Relaxed structures: 4H SiC(0001)A on Pnnm InS(101)

8 cells of SiC(0001)A on 1 of InS(101), with [11-20] along [10-1]; the film is strained by +0.5% and −2.7% in the plane and +0.3% along its normal. The learned potential PET-MAD placed the film on the substrate, for up to three pairs of terminations. DFT then relaxed up to 6 Å on each side of the interface, with the rest of the substrate held and the rest of the film rigid, and the same atoms of each slab alone.

The strained slab of 4H SiC(0001)A alone (80 C and 80 Si atoms), relaxed in r2SCAN+rVV10:
160
Lattice="5.9813 0 0 0 10.6999 0 0 0 38.4" pbc="T T F"
C 2.773 5.246 6.97
C 5.763 10.596 6.971
Si 5.763 1.467 8.061
Si 1.44 4.461 8.069
Si 4.105 4.46 8.069
Si 2.772 6.816 8.061
Si 1.114 9.81 8.069
Si 4.43 9.81 8.069
C 5.763 3.457 8.411
C 2.773 8.806 8.411
Si 2.772 1.693 8.653
Si 5.763 7.043 8.653
C 1.29 0.786 8.933
C 4.254 0.786 8.933
C 2.772 3.443 8.925
C 1.264 6.136 8.932
C 4.28 6.136 8.932
C 5.763 8.793 8.925
Si 5.763 3.471 10.611
Si 2.772 8.821 10.612
Si 1.27 0.792 10.792
Si 4.274 0.792 10.792
Si 2.772 3.479 10.788
Si 1.283 6.141 10.791
Si 4.261 6.141 10.791
Si 5.763 8.828 10.789
C 2.772 1.703 11.423
C 5.763 1.722 11.371
C 1.26 4.368 11.371
C 4.284 4.368 11.371
C 2.772 7.072 11.371
C 5.763 7.052 11.423
C 1.293 9.719 11.371
C 4.251 9.718 11.371
Si 2.772 1.713 13.275
Si 5.763 1.713 13.275
Si 1.276 4.388 13.275
Si 4.267 4.388 13.275
Si 2.772 7.063 13.275
Si 5.763 7.063 13.275
Si 1.276 9.738 13.275
Si 4.267 9.738 13.275
C 1.276 2.621 13.909
C 4.267 2.621 13.909
C 2.771 5.296 13.909
C 5.762 5.296 13.909
C 1.276 7.971 13.909
C 4.267 7.971 13.909
C 2.771 10.646 13.909
C 5.762 10.646 13.909
Si 1.277 2.613 15.798
Si 4.268 2.613 15.798
Si 2.772 5.288 15.798
Si 5.763 5.288 15.798
Si 1.277 7.963 15.798
Si 4.268 7.963 15.798
Si 2.772 10.638 15.798
Si 5.763 10.638 15.798
C 2.773 1.705 16.439
C 5.763 1.705 16.439
C 1.277 4.38 16.439
C 4.268 4.38 16.439
C 2.773 7.055 16.439
C 5.763 7.055 16.439
C 1.277 9.73 16.439
C 4.268 9.73 16.439
Si 2.774 1.697 18.322
Si 5.764 1.697 18.322
Si 1.278 4.372 18.322
Si 4.269 4.372 18.322
Si 2.774 7.047 18.322
Si 5.764 7.047 18.322
Si 1.278 9.722 18.322
Si 4.269 9.722 18.322
C 1.279 0.789 18.957
C 4.269 0.789 18.957
C 2.774 3.464 18.957
C 5.765 3.464 18.957
C 1.279 6.139 18.957
C 4.269 6.139 18.957
C 2.774 8.814 18.957
C 5.765 8.814 18.957
Si 1.278 0.797 20.846
Si 4.268 0.797 20.846
Si 2.773 3.472 20.846
Si 5.764 3.472 20.846
Si 1.278 6.147 20.846
Si 4.268 6.147 20.846
Si 2.773 8.822 20.846
Si 5.764 8.822 20.846
C 2.773 1.705 21.487
C 5.763 1.705 21.487
C 1.277 4.38 21.487
C 4.268 4.38 21.487
C 2.773 7.055 21.487
C 5.763 7.055 21.487
C 1.277 9.73 21.487
C 4.268 9.73 21.487
Si 2.772 1.713 23.37
Si 5.763 1.713 23.37
Si 1.276 4.388 23.37
Si 4.267 4.388 23.37
Si 2.772 7.063 23.37
Si 5.763 7.063 23.37
Si 1.276 9.738 23.37
Si 4.267 9.738 23.37
C 1.276 2.621 24.003
C 4.267 2.621 24.003
C 2.771 5.296 24.003
C 5.762 5.296 24.003
C 1.276 7.971 24.003
C 4.267 7.971 24.003
C 2.771 10.646 24.003
C 5.762 10.646 24.003
Si 1.277 2.613 25.893
Si 4.268 2.613 25.893
Si 2.772 5.288 25.893
Si 5.763 5.288 25.893
Si 1.277 7.963 25.893
Si 4.268 7.963 25.893
Si 2.772 10.638 25.893
Si 5.763 10.638 25.893
C 2.773 1.705 26.534
C 5.763 1.705 26.534
C 1.277 4.38 26.534
C 4.268 4.38 26.534
C 2.773 7.055 26.534
C 5.763 7.055 26.534
C 1.277 9.73 26.534
C 4.268 9.73 26.534
Si 2.787 1.683 28.432
Si 5.749 1.682 28.431
Si 1.278 4.38 28.434
Si 4.268 4.365 28.418
Si 2.758 7.032 28.431
Si 5.778 7.033 28.432
Si 1.277 9.715 28.418
Si 4.268 9.729 28.434
C 1.277 0.764 29.023
C 4.268 0.779 29.023
C 2.787 3.464 29.025
C 5.75 3.463 29.024
C 1.277 6.129 29.023
C 4.268 6.114 29.023
C 2.759 8.813 29.024
C 5.778 8.814 29.025
Si 1.272 0.959 30.932
Si 2.672 3.403 30.947
Si 5.873 3.392 30.94
Si 4.263 6.309 30.932
Si 2.882 8.742 30.94
Si 5.662 8.753 30.947
Si 4.266 0.79 31.019
Si 1.276 6.14 31.019
C 1.276 4.396 31.449
C 4.267 9.746 31.449
C 2.791 1.699 31.45
C 5.739 1.697 31.457
C 2.748 7.047 31.457
C 5.781 7.049 31.45
